Relaxed structures from a DFT study of these cases:
- N in place of one Ta atom 0.8 Å below the Si-terminated TaSi2(10-12) surface
- N in place of one Ta atom 1.2 Å below the Si-terminated TaSi2(10-12) surface
- N in place of one Ta atom 3.3 Å below the Si-terminated TaSi2(10-12) surface
- N in place of one Ta atom 4.2 Å below the Si-terminated TaSi2(10-12) surface

They can include metastable forms, forms that only their symmetry keeps from distorting, and reference structures, such as a clean host or a free molecule. Many lattices were held, and may come from another functional. Learned potentials proposed many of the starting structures, and made any amorphous part.

A slab (1 N, 52 Si and 23 Ta atoms), relaxed in rev-vdW-DF2 with the first 24 atoms held:
76
Lattice="9.6002 0 0 0 10.607 0 0 0 23.9" pbc="T T F"
Si 1.147 6.573 5.538
Si 5.947 6.573 5.538
Si 3.547 10.157 5.5
Si 8.347 10.157 5.5
Si 2.4 2.47 5.988
Si 7.2 2.47 5.988
Si 3.654 5.536 6.361
Si 8.454 5.536 6.361
Ta 1.2 9.047 6.38
Ta 6 9.047 6.38
Ta 0 1.433 6.81
Ta 4.8 1.433 6.81
Ta 1.2 4.425 7.24
Ta 6 4.425 7.24
Si 3.654 7.937 7.259
Si 8.454 7.937 7.259
Si 2.4 0.395 7.632
Si 7.2 0.395 7.632
Si 3.547 3.315 8.12
Si 8.347 3.315 8.12
Si 1.147 6.899 8.082
Si 5.947 6.899 8.082
Si 0 9.819 8.569
Si 4.8 9.819 8.569
Si 6.052 2.259 8.921
Si 1.246 2.262 8.955
Ta 3.599 5.786 8.975
Ta 8.4 5.786 8.986
Ta 2.386 8.779 9.402
Ta 7.186 8.784 9.403
Ta 3.596 1.165 9.838
Ta 8.387 1.155 9.82
Si 1.262 4.676 9.808
Si 6.061 4.656 9.823
Si 0.008 7.776 10.242
Si 4.79 7.756 10.221
Si 5.922 0.048 10.699
Si 1.127 0.061 10.728
Si 8.346 3.644 10.736
Si 3.547 3.651 10.653
Si 7.161 6.611 11.107
Si 2.394 6.623 11.15
Ta 6.014 2.534 11.523
Si 3.627 9.625 11.533
Ta 1.154 2.58 11.612
Si 8.424 9.638 11.553
Ta 0.036 5.592 11.892
Ta 4.838 5.526 11.962
Si 8.425 1.436 12.409
Ta 5.981 8.52 12.438
Si 3.629 1.429 12.455
Ta 1.124 8.509 12.557
Si 2.462 4.517 12.729
Si 7.293 4.605 12.89
Si 5.863 0.373 13.243
Si 1.121 0.47 13.275
Si 8.194 7.311 13.328
Si 3.509 7.393 13.313
Si 4.781 3.317 13.601
Si 0.108 3.889 13.961
Ta 3.516 9.854 14.069
Ta 8.333 9.916 14.078
Si 1.298 6.243 14.215
Si 5.94 6.442 14.169
N 7.967 3.863 14.385
Ta 2.366 2.404 14.494
Ta 7.17 2.068 14.626
Ta 3.675 5.238 14.887
Si 6.018 9.178 15.112
Si 1.21 9.63 15.324
Si 4.652 1.048 15.395
Si 0.113 1.204 15.438
Si 9.439 7.745 15.359
Si 4.136 7.714 15.677
Si 5.104 3.275 15.964
Si 1.397 4.446 15.955

A slab (1 N, 52 Si and 23 Ta atoms), relaxed in rev-vdW-DF2 with the first 24 atoms held:
76
Lattice="9.6002 0 0 0 10.607 0 0 0 23.9" pbc="T T F"
Si 1.147 6.573 5.538
Si 5.947 6.573 5.538
Si 3.547 10.157 5.5
Si 8.347 10.157 5.5
Si 2.4 2.47 5.988
Si 7.2 2.47 5.988
Si 3.654 5.536 6.361
Si 8.454 5.536 6.361
Ta 1.2 9.047 6.38
Ta 6 9.047 6.38
Ta 0 1.433 6.81
Ta 4.8 1.433 6.81
Ta 1.2 4.425 7.24
Ta 6 4.425 7.24
Si 3.654 7.937 7.259
Si 8.454 7.937 7.259
Si 2.4 0.395 7.632
Si 7.2 0.395 7.632
Si 3.547 3.315 8.12
Si 8.347 3.315 8.12
Si 1.147 6.899 8.082
Si 5.947 6.899 8.082
Si 0 9.819 8.569
Si 4.8 9.819 8.569
Si 1.257 2.265 8.937
Si 6.054 2.266 8.907
Ta 3.589 5.784 8.976
Ta 8.386 5.788 9.003
Ta 2.394 8.767 9.407
Ta 7.193 8.756 9.409
Ta 3.605 1.166 9.824
Ta 8.395 1.162 9.81
Si 1.23 4.673 9.838
Si 6.036 4.664 9.841
Si 4.803 7.745 10.225
Si 9.599 7.758 10.206
Si 5.941 0.024 10.695
Si 1.14 0.073 10.71
Si 8.331 3.647 10.701
Si 3.548 3.662 10.69
Si 2.405 6.562 11.155
Si 7.216 6.563 11.226
Ta 5.964 2.487 11.487
Si 3.659 9.645 11.534
Si 8.451 9.651 11.533
Ta 1.176 2.557 11.571
Ta 4.847 5.539 12.027
Ta 0.011 5.568 12.043
Si 3.627 1.442 12.436
Si 8.432 1.411 12.397
Ta 1.223 8.54 12.361
Ta 5.988 8.498 12.442
Si 7.179 4.325 12.828
Si 2.399 4.519 12.793
Si 3.552 7.433 13.246
Si 8.47 7.57 13.226
Si 5.88 0.357 13.272
Si 1.121 0.375 13.369
Si 4.791 3.276 13.768
Si 9.482 3.363 13.787
Ta 3.516 9.887 14.117
Ta 8.312 9.944 14.104
Si 1.423 6.648 14.314
Si 5.889 6.586 14.405
Ta 7.144 2.184 14.488
Ta 2.333 2.358 14.485
Si 8.854 5.641 14.815
Ta 3.616 5.258 14.932
Si 1.041 8.974 15.047
Si 5.959 9.083 15.133
Si 4.786 1.24 15.327
N 7.181 5.734 15.332
Si 9.585 1.408 15.359
Si 6.089 4.294 15.68
Si 1.223 4.405 15.719
Si 3.906 7.737 15.688

A slab (1 N, 52 Si and 23 Ta atoms), relaxed in rev-vdW-DF2 with the first 24 atoms held:
76
Lattice="9.6002 0 0 0 10.607 0 0 0 23.9" pbc="T T F"
Si 1.147 6.573 5.538
Si 5.947 6.573 5.538
Si 3.547 10.157 5.5
Si 8.347 10.157 5.5
Si 2.4 2.47 5.988
Si 7.2 2.47 5.988
Si 3.654 5.536 6.361
Si 8.454 5.536 6.361
Ta 1.2 9.047 6.38
Ta 6 9.047 6.38
Ta 0 1.433 6.81
Ta 4.8 1.433 6.81
Ta 1.2 4.425 7.24
Ta 6 4.425 7.24
Si 3.654 7.937 7.259
Si 8.454 7.937 7.259
Si 2.4 0.395 7.632
Si 7.2 0.395 7.632
Si 3.547 3.315 8.12
Si 8.347 3.315 8.12
Si 1.147 6.899 8.082
Si 5.947 6.899 8.082
Si 0 9.819 8.569
Si 4.8 9.819 8.569
Si 1.263 2.262 8.916
Si 6.053 2.266 8.916
Ta 3.585 5.79 8.981
Ta 8.385 5.788 8.999
Ta 2.388 8.769 9.417
Ta 7.192 8.766 9.408
Ta 3.6 1.163 9.828
Ta 8.398 1.158 9.825
Si 1.238 4.67 9.837
Si 6.036 4.669 9.825
Si 4.785 7.762 10.213
Si 9.595 7.757 10.225
Si 1.129 0.044 10.727
Si 5.936 0.03 10.72
Si 8.377 3.636 10.666
Si 3.545 3.661 10.685
Si 2.375 6.577 11.153
Si 7.204 6.606 11.184
Ta 1.233 2.522 11.523
Ta 5.997 2.509 11.513
Si 3.647 9.638 11.558
Si 8.447 9.626 11.558
Ta 4.798 5.575 11.987
Ta 9.581 5.572 11.994
Si 3.662 1.432 12.433
Si 8.467 1.408 12.424
Ta 1.182 8.506 12.428
Ta 5.959 8.5 12.423
Si 7.134 4.464 12.658
Si 2.329 4.565 12.824
Si 3.53 7.455 13.27
Si 8.363 7.497 13.312
Si 1.185 0.352 13.374
Si 5.987 0.374 13.364
Si 0.013 3.269 13.663
Si 4.779 3.315 13.702
Ta 3.599 9.907 14.147
Ta 8.392 9.919 14.125
Si 5.963 6.451 14.319
Ta 2.37 2.362 14.493
Ta 7.209 2.395 14.489
Si 1.27 6.574 14.521
Si 8.143 5.107 14.718
Ta 3.668 5.311 14.922
Si 6.077 8.895 15.094
Si 1.151 8.997 15.106
Si 0.051 1.338 15.349
Si 4.842 1.294 15.341
N 0.077 5.562 15.547
Si 1.408 4.402 15.726
Si 3.841 7.782 15.692
Si 5.738 4.016 15.831

A slab (1 N, 52 Si and 23 Ta atoms), relaxed in rev-vdW-DF2 with the first 24 atoms held:
76
Lattice="9.6002 0 0 0 10.607 0 0 0 23.9" pbc="T T F"
Si 1.147 6.573 5.538
Si 5.947 6.573 5.538
Si 3.547 10.157 5.5
Si 8.347 10.157 5.5
Si 2.4 2.47 5.988
Si 7.2 2.47 5.988
Si 3.654 5.536 6.361
Si 8.454 5.536 6.361
Ta 1.2 9.047 6.38
Ta 6 9.047 6.38
Ta 0 1.433 6.81
Ta 4.8 1.433 6.81
Ta 1.2 4.425 7.24
Ta 6 4.425 7.24
Si 3.654 7.937 7.259
Si 8.454 7.937 7.259
Si 2.4 0.395 7.632
Si 7.2 0.395 7.632
Si 3.547 3.315 8.12
Si 8.347 3.315 8.12
Si 1.147 6.899 8.082
Si 5.947 6.899 8.082
Si 0 9.819 8.569
Si 4.8 9.819 8.569
Si 1.253 2.263 8.934
Si 6.047 2.259 8.909
Ta 3.593 5.789 8.975
Ta 8.389 5.792 8.968
Ta 2.39 8.773 9.409
Ta 7.194 8.764 9.418
Ta 3.603 1.163 9.824
Si 1.245 4.675 9.813
Si 6.039 4.682 9.816
Ta 8.385 1.158 9.876
Si 4.798 7.746 10.227
Si 9.59 7.75 10.229
Si 1.118 0.047 10.69
Si 3.529 3.651 10.673
Si 8.319 3.662 10.671
Si 5.959 0.047 10.758
Si 2.382 6.566 11.144
Si 7.188 6.55 11.17
Ta 5.954 2.549 11.477
Ta 1.132 2.541 11.558
Si 3.675 9.642 11.555
Si 8.461 9.641 11.567
Ta 0.02 5.542 11.945
Ta 4.809 5.548 11.957
Si 3.605 1.452 12.4
Ta 1.204 8.512 12.414
Ta 6.002 8.521 12.413
Si 8.223 1.677 12.624
Si 2.411 4.51 12.762
Si 7.182 4.454 12.833
Si 1.142 0.397 13.179
Si 8.357 7.328 13.314
Si 3.549 7.416 13.258
Si 5.883 0.549 13.418
Si 0.05 3.404 13.751
Si 4.9 3.168 13.858
N 7.501 0.926 14.1
Ta 8.475 9.794 14.135
Ta 3.57 9.912 14.15
Si 6.003 6.393 14.239
Si 1.216 6.301 14.257
Ta 2.41 2.345 14.468
Ta 3.642 5.209 14.885
Ta 8.408 5.239 14.97
Si 6.006 8.8 15.048
Si 1.321 8.723 15.079
Si 4.648 1.341 15.494
Si 1.036 0.475 15.564
Si 6.019 4.448 15.745
Si 8.774 7.627 15.732
Si 3.845 7.667 15.677
Si 1.188 4.337 15.789

A slab (1 N, 52 Si and 23 Ta atoms), relaxed in rev-vdW-DF2 with the first 24 atoms held:
76
Lattice="9.6002 0 0 0 10.607 0 0 0 23.9" pbc="T T F"
Si 1.147 6.573 5.538
Si 5.947 6.573 5.538
Si 3.547 10.157 5.5
Si 8.347 10.157 5.5
Si 2.4 2.47 5.988
Si 7.2 2.47 5.988
Si 3.654 5.536 6.361
Si 8.454 5.536 6.361
Ta 1.2 9.047 6.38
Ta 6 9.047 6.38
Ta 0 1.433 6.81
Ta 4.8 1.433 6.81
Ta 1.2 4.425 7.24
Ta 6 4.425 7.24
Si 3.654 7.937 7.259
Si 8.454 7.937 7.259
Si 2.4 0.395 7.632
Si 7.2 0.395 7.632
Si 3.547 3.315 8.12
Si 8.347 3.315 8.12
Si 1.147 6.899 8.082
Si 5.947 6.899 8.082
Si 0 9.819 8.569
Si 4.8 9.819 8.569
Si 1.253 2.264 8.933
Si 6.051 2.252 8.917
Ta 3.588 5.788 8.975
Ta 8.384 5.789 8.968
Ta 2.386 8.777 9.415
Ta 7.186 8.765 9.398
Ta 3.604 1.167 9.842
Ta 8.397 1.161 9.836
Si 1.238 4.679 9.818
Si 6.042 4.676 9.821
Si 4.792 7.747 10.215
Si 9.576 7.752 10.218
Si 5.939 0.033 10.74
Si 1.11 0.052 10.708
Si 8.324 3.642 10.706
Si 3.532 3.651 10.695
Si 2.372 6.576 11.132
Si 7.182 6.561 11.162
Ta 5.978 2.524 11.477
Ta 1.174 2.548 11.554
Si 3.686 9.633 11.579
Si 8.415 9.65 11.565
Ta 4.803 5.574 11.948
Ta 9.599 5.56 11.953
Ta 1.178 8.509 12.404
Ta 5.972 8.503 12.395
Si 3.678 1.382 12.469
Si 8.333 1.471 12.503
Si 2.356 4.536 12.796
Si 7.153 4.5 12.81
Si 1.171 0.365 13.235
Si 3.508 7.411 13.265
Si 8.319 7.393 13.306
Si 6.279 0.803 13.658
Si 4.719 3.239 13.701
Si 9.526 3.31 13.76
Ta 8.418 9.854 14.132
Si 5.997 6.428 14.247
Ta 3.557 9.859 14.165
Si 1.205 6.417 14.294
Ta 2.283 2.361 14.459
N 5.861 2.173 14.888
Ta 3.666 5.197 14.9
Ta 8.397 5.269 14.935
Si 6.019 9.166 14.934
Si 1.215 8.932 15.065
Si 0.371 0.903 15.434
Si 4.389 1.352 15.485
Si 6.175 4.041 15.536
Si 3.95 7.645 15.646
Si 1.159 4.392 15.715
Si 8.822 7.657 15.713

A slab (1 N, 52 Si and 23 Ta atoms), relaxed in rev-vdW-DF2 with the first 24 atoms held:
76
Lattice="9.6002 0 0 0 10.607 0 0 0 23.9" pbc="T T F"
Si 1.147 6.573 5.538
Si 5.947 6.573 5.538
Si 3.547 10.157 5.5
Si 8.347 10.157 5.5
Si 2.4 2.47 5.988
Si 7.2 2.47 5.988
Si 3.654 5.536 6.361
Si 8.454 5.536 6.361
Ta 1.2 9.047 6.38
Ta 6 9.047 6.38
Ta 0 1.433 6.81
Ta 4.8 1.433 6.81
Ta 1.2 4.425 7.24
Ta 6 4.425 7.24
Si 3.654 7.937 7.259
Si 8.454 7.937 7.259
Si 2.4 0.395 7.632
Si 7.2 0.395 7.632
Si 3.547 3.315 8.12
Si 8.347 3.315 8.12
Si 1.147 6.899 8.082
Si 5.947 6.899 8.082
Si 0 9.819 8.569
Si 4.8 9.819 8.569
Si 1.253 2.263 8.93
Si 6.052 2.261 8.922
Ta 3.589 5.791 8.974
Ta 8.387 5.788 8.967
Ta 2.384 8.777 9.419
Ta 7.193 8.766 9.407
Ta 3.601 1.165 9.825
Si 1.247 4.672 9.821
Si 6.046 4.678 9.817
Ta 8.391 1.158 9.86
Si 9.585 7.746 10.215
Si 4.799 7.751 10.214
Si 5.941 0.049 10.722
Si 1.117 0.062 10.718
Si 3.542 3.649 10.687
Si 8.331 3.651 10.705
Si 2.378 6.572 11.142
Si 7.185 6.558 11.158
Ta 5.984 2.54 11.5
Ta 1.166 2.556 11.549
Si 3.666 9.649 11.552
Si 8.447 9.628 11.578
Ta 4.809 5.567 11.941
Ta 0.017 5.553 11.963
Si 3.66 1.443 12.417
Ta 1.197 8.522 12.399
Ta 5.976 8.526 12.403
Si 8.304 1.488 12.538
Si 2.412 4.504 12.773
Si 7.172 4.495 12.82
Si 1.18 0.389 13.262
Si 6.076 0.451 13.333
Si 3.542 7.406 13.254
Si 8.344 7.416 13.288
Si 4.95 3.213 13.847
Si 9.599 3.315 13.768
Ta 3.555 9.862 14.12
Si 6.003 6.425 14.222
Si 1.21 6.378 14.265
Ta 8.395 9.986 14.339
Ta 2.447 2.346 14.483
Ta 3.66 5.215 14.89
Ta 8.413 5.279 14.932
Si 1.288 8.78 15.048
Si 5.987 8.863 15.029
Si 4.821 1.198 15.296
Si 0.64 1.099 15.652
Si 1.198 4.372 15.749
Si 3.902 7.667 15.666
Si 8.776 7.682 15.714
N 8.668 0.548 15.844
Si 6.039 4.538 15.766

A slab (1 N, 52 Si and 23 Ta atoms), relaxed in rev-vdW-DF2 with the first 24 atoms held:
76
Lattice="9.6002 0 0 0 10.607 0 0 0 23.9" pbc="T T F"
Si 1.147 6.573 5.538
Si 5.947 6.573 5.538
Si 3.547 10.157 5.5
Si 8.347 10.157 5.5
Si 2.4 2.47 5.988
Si 7.2 2.47 5.988
Si 3.654 5.536 6.361
Si 8.454 5.536 6.361
Ta 1.2 9.047 6.38
Ta 6 9.047 6.38
Ta 0 1.433 6.81
Ta 4.8 1.433 6.81
Ta 1.2 4.425 7.24
Ta 6 4.425 7.24
Si 3.654 7.937 7.259
Si 8.454 7.937 7.259
Si 2.4 0.395 7.632
Si 7.2 0.395 7.632
Si 3.547 3.315 8.12
Si 8.347 3.315 8.12
Si 1.147 6.899 8.082
Si 5.947 6.899 8.082
Si 0 9.819 8.569
Si 4.8 9.819 8.569
Si 6.047 2.245 8.941
Si 1.252 2.268 8.936
Ta 8.398 5.775 8.948
Ta 3.591 5.788 8.971
Ta 2.397 8.77 9.424
Ta 7.199 8.773 9.377
Ta 3.592 1.156 9.842
Ta 8.395 1.172 9.828
Si 1.238 4.676 9.833
Si 6.046 4.662 9.835
Si 9.576 7.756 10.202
Si 4.864 7.746 10.33
Si 1.124 0.047 10.733
Si 3.56 3.67 10.7
Si 8.342 3.671 10.689
Si 5.912 10.597 10.75
Si 7.112 6.67 11.029
Si 2.385 6.59 11.134
Ta 5.995 2.512 11.562
Ta 1.207 2.551 11.557
Si 3.704 9.599 11.588
Si 8.397 9.616 11.561
Ta 4.845 5.648 12.01
Ta 9.551 5.595 11.987
Si 3.637 1.425 12.428
Si 8.453 1.425 12.414
Ta 1.142 8.519 12.39
Si 2.382 4.528 12.791
Si 7.177 4.466 12.801
N 6.198 7.348 13.148
Si 8.144 7.387 13.23
Si 5.958 0.327 13.332
Si 1.148 0.352 13.325
Si 3.311 7.374 13.328
Si 4.794 3.243 13.813
Si 9.592 3.255 13.798
Ta 8.362 9.873 14.13
Ta 3.491 9.875 14.163
Si 5.902 8.752 14.268
Si 1.126 6.458 14.354
Ta 2.386 2.301 14.483
Ta 7.194 2.275 14.497
Si 5.999 6.135 14.478
Ta 3.606 5.24 14.938
Ta 8.373 5.191 14.949
Si 1.091 8.869 15.048
Si 0.05 1.232 15.343
Si 4.825 1.257 15.33
Si 4.002 7.728 15.639
Si 8.324 7.688 15.634
Si 1.179 4.354 15.701
Si 5.916 4.115 15.849

A slab (1 N, 52 Si and 23 Ta atoms), relaxed in rev-vdW-DF2 with the first 24 atoms held:
76
Lattice="9.6002 0 0 0 10.607 0 0 0 23.9" pbc="T T F"
Si 1.147 6.573 5.538
Si 5.947 6.573 5.538
Si 3.547 10.157 5.5
Si 8.347 10.157 5.5
Si 2.4 2.47 5.988
Si 7.2 2.47 5.988
Si 3.654 5.536 6.361
Si 8.454 5.536 6.361
Ta 1.2 9.047 6.38
Ta 6 9.047 6.38
Ta 0 1.433 6.81
Ta 4.8 1.433 6.81
Ta 1.2 4.425 7.24
Ta 6 4.425 7.24
Si 3.654 7.937 7.259
Si 8.454 7.937 7.259
Si 2.4 0.395 7.632
Si 7.2 0.395 7.632
Si 3.547 3.315 8.12
Si 8.347 3.315 8.12
Si 1.147 6.899 8.082
Si 5.947 6.899 8.082
Si 0 9.819 8.569
Si 4.8 9.819 8.569
Si 1.258 2.264 8.925
Si 6.059 2.281 8.928
Ta 3.58 5.78 8.96
Ta 8.372 5.79 8.988
Ta 7.197 8.769 9.385
Ta 2.42 8.76 9.451
Ta 3.601 1.136 9.849
Ta 8.437 1.188 9.796
Si 1.218 4.676 9.824
Si 6.045 4.677 9.829
Si 9.559 7.768 10.217
Si 4.873 7.67 10.326
Si 6.042 0.137 10.565
Si 1.11 0.051 10.721
Si 3.521 3.641 10.676
Si 8.323 3.657 10.673
Si 2.348 6.553 11.122
Si 7.063 6.71 11.147
Ta 1.184 2.544 11.547
Si 8.391 9.664 11.546
Ta 5.967 2.518 11.573
Si 3.636 9.638 11.615
Ta 4.731 5.511 11.948
Ta 9.54 5.576 11.962
Si 3.592 1.492 12.445
Si 8.457 1.458 12.413
Ta 1.169 8.531 12.403
Si 2.325 4.52 12.791
Si 7.154 4.503 12.75
N 5.074 9.432 12.827
Si 6.015 0.372 13.231
Si 1.104 0.388 13.326
Si 3.295 7.287 13.329
Si 8.289 7.443 13.263
Si 4.755 3.282 13.832
Si 9.559 3.271 13.813
Si 6.072 8.618 14.118
Ta 8.354 9.896 14.111
Si 5.915 6.241 14.22
Ta 3.432 9.92 14.194
Si 1.111 6.446 14.306
Ta 2.339 2.325 14.506
Ta 7.162 2.326 14.476
Ta 3.545 5.244 14.949
Ta 8.342 5.261 14.886
Si 1.116 8.882 15.098
Si 4.826 1.227 15.266
Si 0.026 1.246 15.355
Si 4.068 7.747 15.589
Si 1.119 4.382 15.708
Si 8.682 7.703 15.697
Si 5.933 4.314 15.757

A slab (1 N, 52 Si and 23 Ta atoms), relaxed in rev-vdW-DF2 with the first 24 atoms held:
76
Lattice="9.6002 0 0 0 10.607 0 0 0 23.9" pbc="T T F"
Si 1.147 6.573 5.538
Si 5.947 6.573 5.538
Si 3.547 10.157 5.5
Si 8.347 10.157 5.5
Si 2.4 2.47 5.988
Si 7.2 2.47 5.988
Si 3.654 5.536 6.361
Si 8.454 5.536 6.361
Ta 1.2 9.047 6.38
Ta 6 9.047 6.38
Ta 0 1.433 6.81
Ta 4.8 1.433 6.81
Ta 1.2 4.425 7.24
Ta 6 4.425 7.24
Si 3.654 7.937 7.259
Si 8.454 7.937 7.259
Si 2.4 0.395 7.632
Si 7.2 0.395 7.632
Si 3.547 3.315 8.12
Si 8.347 3.315 8.12
Si 1.147 6.899 8.082
Si 5.947 6.899 8.082
Si 0 9.819 8.569
Si 4.8 9.819 8.569
Si 1.249 2.262 8.931
Ta 3.583 5.793 8.967
Ta 8.382 5.785 8.973
Si 6.01 2.218 9.076
Ta 2.384 8.763 9.405
Ta 7.176 8.783 9.406
Ta 8.423 1.142 9.811
Ta 3.595 1.165 9.836
Si 6.049 4.624 9.84
Si 1.252 4.656 9.824
Si 4.798 7.75 10.203
Si 9.581 7.754 10.207
Si 8.295 3.627 10.645
Si 1.138 0.054 10.723
Si 5.981 0.219 10.723
Si 3.527 3.665 10.653
Si 2.373 6.565 11.146
Si 7.172 6.565 11.139
Ta 1.174 2.556 11.545
Si 3.651 9.622 11.532
Si 8.437 9.64 11.545
Ta 9.581 5.525 11.962
Ta 4.803 5.56 12
Si 3.578 1.392 12.387
Si 8.459 1.415 12.43
Ta 1.171 8.51 12.402
Ta 5.977 8.529 12.387
N 5.893 3.384 12.717
Si 2.406 4.505 12.8
Si 7.189 4.582 12.802
Si 1.14 0.356 13.336
Si 3.507 7.411 13.268
Si 8.318 7.411 13.273
Si 6.016 0.324 13.355
Si 9.569 3.314 13.765
Si 4.753 3.347 14.057
Ta 3.552 9.874 14.096
Ta 8.381 9.866 14.129
Si 1.169 6.456 14.299
Si 5.978 6.451 14.303
Ta 2.396 2.319 14.444
Ta 7.153 2.352 14.491
Ta 3.569 5.332 14.98
Ta 8.384 5.273 14.951
Si 1.205 8.915 15.046
Si 6.018 8.922 15.018
Si 0.004 1.336 15.314
Si 4.861 1.265 15.295
Si 1.168 4.351 15.693
Si 8.732 7.695 15.676
Si 3.851 7.762 15.674
Si 5.995 4.482 15.839

A slab (1 N, 52 Si and 23 Ta atoms), relaxed in rev-vdW-DF2 with the first 24 atoms held:
76
Lattice="9.6002 0 0 0 10.607 0 0 0 23.9" pbc="T T F"
Si 1.147 6.573 5.538
Si 5.947 6.573 5.538
Si 3.547 10.157 5.5
Si 8.347 10.157 5.5
Si 2.4 2.47 5.988
Si 7.2 2.47 5.988
Si 3.654 5.536 6.361
Si 8.454 5.536 6.361
Ta 1.2 9.047 6.38
Ta 6 9.047 6.38
Ta 0 1.433 6.81
Ta 4.8 1.433 6.81
Ta 1.2 4.425 7.24
Ta 6 4.425 7.24
Si 3.654 7.937 7.259
Si 8.454 7.937 7.259
Si 2.4 0.395 7.632
Si 7.2 0.395 7.632
Si 3.547 3.315 8.12
Si 8.347 3.315 8.12
Si 1.147 6.899 8.082
Si 5.947 6.899 8.082
Si 0 9.819 8.569
Si 4.8 9.819 8.569
Si 1.253 2.274 8.925
Si 6.014 2.22 9.043
Ta 3.599 5.791 8.972
Ta 8.381 5.78 8.973
Ta 2.391 8.775 9.411
Ta 7.166 8.803 9.425
Ta 3.573 1.145 9.791
Ta 8.448 1.144 9.785
Si 1.248 4.655 9.825
Si 6.052 4.631 9.861
Si 4.793 7.79 10.203
Si 9.572 7.765 10.208
Si 1.155 0.049 10.72
Si 3.596 3.626 10.698
Si 8.285 3.611 10.683
Si 6.036 0.505 10.817
Si 2.354 6.574 11.133
Si 7.177 6.569 11.13
Ta 1.229 2.544 11.533
Si 8.408 9.646 11.544
Si 3.689 9.65 11.561
Ta 9.578 5.534 11.959
Ta 4.777 5.616 11.957
Si 3.853 1.421 12.403
N 5.759 1.406 12.421
Si 8.555 1.414 12.377
Ta 1.165 8.51 12.41
Ta 5.961 8.456 12.427
Si 7.087 4.402 12.717
Si 2.381 4.535 12.758
Si 1.187 0.351 13.32
Si 3.495 7.41 13.286
Si 8.319 7.394 13.257
Si 5.935 0.12 13.707
Si 9.571 3.314 13.725
Si 4.822 3.461 13.673
Ta 8.353 9.861 14.118
Ta 3.519 9.846 14.155
Ta 7.109 2.307 14.293
Si 1.162 6.421 14.286
Si 5.977 6.383 14.277
Ta 2.413 2.331 14.4
Ta 8.375 5.247 14.885
Ta 3.557 5.261 14.945
Si 1.161 8.904 15.051
Si 6.031 8.686 15.152
Si 0.007 1.311 15.254
Si 4.733 1.466 15.305
Si 1.136 4.318 15.684
Si 5.966 4.328 15.701
Si 3.803 7.667 15.706
Si 8.647 7.672 15.669
